Relaxed point defects in NaGaO2 (Pna21)

Each is one defect in a periodic cell, named by the atoms that it adds and removes. Nearby atoms may have rearranged, and its site needn't be the most stable one. Unless it was free, the lattice is the bulk crystal's, which may come from another functional.

One interstitial H atom (Ga16HNa16O32, charge +1), loosely relaxed in r2SCAN+rVV10:
65
Lattice="-5.4723 -7.2075 5.2456 5.4723 -7.2075 5.2456 -5.4723 7.2075 5.2456" pbc="T T T"
O -2.2 2.464 2.278
Na -0.36 -0.847 2.564
O -0.229 -4.26 4.504
O -2.96 0.646 4.516
O -0.601 -1.161 4.84
O -3.3 -2.477 4.969
Ga -5.104 -2.681 5.102
Na -5.04 -6.363 5.197
Na -2.363 -4.544 5.225
Na 3.106 -4.516 5.215
Na -5.149 0.883 5.182
Na -2.408 2.715 5.239
Na 0.355 -6.277 5.296
Ga 0.331 -2.697 5.292
Ga -2.37 -0.896 5.317
Ga -5.136 4.524 5.331
O 2.919 -7.845 7.123
O -5.526 -2.876 7.061
O 0.129 -2.938 7.122
H -6.393 -2.406 7.068
O -2.537 -0.646 7.142
O -2.576 -7.878 7.18
O -5.287 4.29 7.159
O -4.812 1.237 7.431
O -4.876 -5.988 7.468
O 0.552 -6.027 7.539
O -2.185 -4.773 7.52
O -7.589 2.377 7.477
O -2.052 2.434 7.493
Na -0.35 -8.112 7.721
Na -3.072 -2.717 7.784
Na -3.105 -9.962 7.867
Na 2.529 -9.943 7.879
Ga 2.333 -6.306 7.938
Ga -0.4 -4.495 7.949
Na -0.405 -0.896 7.877
Ga -3.053 0.942 7.916
Ga -5.816 2.703 7.916
Ga -3.101 -6.308 7.969
Ga -5.91 -4.589 7.987
Na -5.65 -0.688 8.095
O -8.346 0.597 9.743
O -2.997 0.655 9.746
O -0.175 -11.519 9.769
O -2.991 -6.572 9.802
O -5.688 -4.234 9.766
O -0.242 -4.231 9.771
O -0.603 -8.393 9.995
O -3.325 -2.426 10.049
O -8.811 -2.453 10.147
O -0.597 -1.143 10.145
O -3.331 -9.675 10.164
O -6.031 -1.173 10.285
Ga -2.373 -8.141 10.526
Na -5.142 -6.334 10.5
Na -2.397 -4.487 10.464
Ga -2.393 -0.896 10.536
Ga -5.062 -2.714 10.614
Ga -7.851 -0.946 10.603
O -2.303 -7.961 12.392
O -5.106 -3.021 12.438
O -4.805 -6.142 12.76
Na -3.245 -9.931 13.128
Ga -3.002 -6.392 13.155
Ga -5.734 -4.589 13.169

One interstitial H atom (Ga16HNa16O32, charge -1), relaxed in r2SCAN+rVV10:
65
Lattice="-5.4723 -7.2075 5.2456 5.4723 -7.2075 5.2456 -5.4723 7.2075 5.2456" pbc="T T T"
O -2.118 2.379 2.288
Na -0.308 -0.854 2.568
O -0.173 -4.278 4.515
O -2.901 0.543 4.556
O -3.505 -2.376 4.654
O -0.488 -1.028 4.784
Na -5.16 -6.304 5.165
Na -2.393 -4.409 5.237
Na -5.073 0.812 5.208
Na -2.412 2.67 5.192
Na 0.344 -6.323 5.269
Na 2.928 -4.469 5.287
Ga -5.199 -2.68 5.273
Ga -2.295 -1.092 5.341
Ga -5.104 4.502 5.296
Ga 0.191 -2.673 5.416
H -1.566 -2.651 6.104
O 3.008 -7.87 7.092
O -5.256 -2.952 7.118
O -5.284 4.268 7.125
O -2.489 -7.874 7.17
O 0.513 -3.041 7.248
O -2.55 -0.641 7.16
O -4.819 -6.018 7.427
O -4.903 1.18 7.473
O -7.63 2.45 7.512
O -2.187 2.461 7.467
O 0.627 -6.113 7.559
O -2.069 -4.804 7.557
Na 2.378 -9.918 7.734
Na -3.056 -2.743 7.822
Na -0.343 -0.963 7.793
Na -5.81 -0.863 7.808
Na -3.148 -9.92 7.903
Na -0.338 -8.133 7.905
Ga -5.803 -4.532 7.9
Ga -3.117 0.92 7.908
Ga -5.833 2.709 7.942
Ga 2.422 -6.373 7.989
Ga -3.06 -6.306 7.953
Ga -0.27 -4.531 7.957
O -5.708 -4.237 9.73
O -2.982 0.658 9.747
O -0.372 -11.449 9.774
O -3.009 -6.531 9.79
O -0.173 -4.3 9.804
O -8.431 0.677 9.807
O -3.329 -2.449 10.121
O -6.07 -1.154 10.098
O -0.587 -1.184 10.07
O -3.44 -9.627 10.159
O -0.705 -8.362 10.156
O -8.779 -2.436 10.158
Na -5.147 -6.254 10.518
Na -2.338 -4.498 10.462
Ga -5.128 -2.689 10.53
Ga -2.373 -0.901 10.508
Ga -2.494 -8.117 10.582
Ga -7.85 -0.894 10.579
O -2.533 -7.826 12.422
O -5.278 -2.971 12.356
O -4.912 -6.038 12.819
Na -2.901 -9.924 13.145
Ga -3.108 -6.276 13.216
Ga -5.886 -4.5 13.189
